Relaxed structures: CdSe/Cd0.8125Mg0.1875Se on ZnTe(001)

Each layer is strained to the substrate's lattice, and an alloy is one quasirandom cell.

A superlattice of the two layers (Cd43Mg5Se48), relaxed in r2SCAN:
96
Lattice="8.6083 0 0 0 8.6083 0 0 0 36.6814" pbc="T T T"
Cd 4.309 4.318 0.772
Cd 8.603 4.317 0.765
Cd 4.309 8.597 0.767
Cd 8.603 8.596 0.75
Se 2.15 4.312 2.301
Se 6.459 4.307 2.316
Se 2.147 8.6 2.291
Se 6.461 8.605 2.308
Cd 2.151 2.15 3.833
Cd 6.458 2.151 3.846
Cd 2.151 6.458 3.847
Cd 6.458 6.458 3.853
Se 0.004 2.151 5.384
Se 4.3 2.151 5.38
Se 0.002 6.458 5.392
Se 4.303 6.458 5.388
Cd 0.001 0.002 6.931
Cd 4.303 0.002 6.928
Cd 0.001 4.302 6.928
Cd 4.303 4.303 6.926
Se 2.153 0 8.471
Se 6.456 0.001 8.47
Se 2.152 4.304 8.471
Se 6.456 4.304 8.469
Cd 2.151 2.152 10.012
Cd 6.457 2.152 10.012
Cd 2.151 6.457 10.013
Cd 6.457 6.457 10.013
Se 0 2.149 11.555
Se 4.304 2.151 11.551
Se 0.001 6.46 11.556
Se 4.303 6.457 11.553
Cd 0.001 0.001 13.104
Cd 4.302 0.001 13.095
Cd 0.002 4.303 13.092
Cd 4.302 4.303 13.09
Se 2.157 0.004 14.648
Se 6.45 0.002 14.64
Se 2.153 4.299 14.635
Se 6.456 4.302 14.627
Cd 2.162 2.156 16.194
Cd 6.446 2.157 16.178
Cd 2.163 6.451 16.177
Cd 6.445 6.451 16.17
Se 8.599 2.151 17.717
Se 4.307 6.401 17.734
Se 8.605 6.461 17.697
Se 4.312 2.202 17.75
Mg 4.314 4.308 19.221
Cd 8.588 4.314 19.246
Cd 4.323 8.6 19.218
Cd 8.592 8.603 19.249
Se 2.207 4.307 20.683
Se 6.391 4.364 20.735
Se 2.164 8.606 20.752
Se 6.446 8.554 20.805
Cd 6.436 2.174 22.241
Cd 2.173 2.173 22.253
Cd 2.173 6.436 22.266
Mg 6.436 6.437 22.26
Se 8.557 6.448 23.711
Se 4.306 2.207 23.819
Se 8.607 2.159 23.757
Se 4.359 6.395 23.774
Mg 4.304 4.313 25.279
Cd 8.604 4.317 25.289
Cd 4.31 8.593 25.262
Cd 8.606 8.594 25.27
Se 6.454 0 26.815
Se 2.205 4.306 26.754
Se 6.399 4.305 26.757
Se 2.158 8.605 26.806
Cd 2.168 2.168 28.33
Cd 6.44 2.172 28.326
Cd 2.172 6.439 28.326
Cd 6.438 6.438 28.325
Se 8.603 2.162 29.847
Se -0.001 6.448 29.832
Se 4.309 2.205 29.903
Se 4.306 6.397 29.895
Mg 4.313 4.305 31.379
Cd 8.591 4.311 31.396
Cd 4.32 8.602 31.365
Cd 8.592 8.603 31.368
Se 2.205 4.309 32.839
Se 6.396 4.363 32.887
Se 2.151 8.606 32.882
Se 6.457 8.552 32.933
Cd 2.159 2.166 34.391
Cd 6.451 2.166 34.377
Cd 2.158 6.445 34.409
Mg 6.451 6.442 34.401
Se 4.307 2.153 35.932
Se 8.606 2.16 35.915
Se 8.555 6.449 35.871
Se 4.359 6.457 35.889
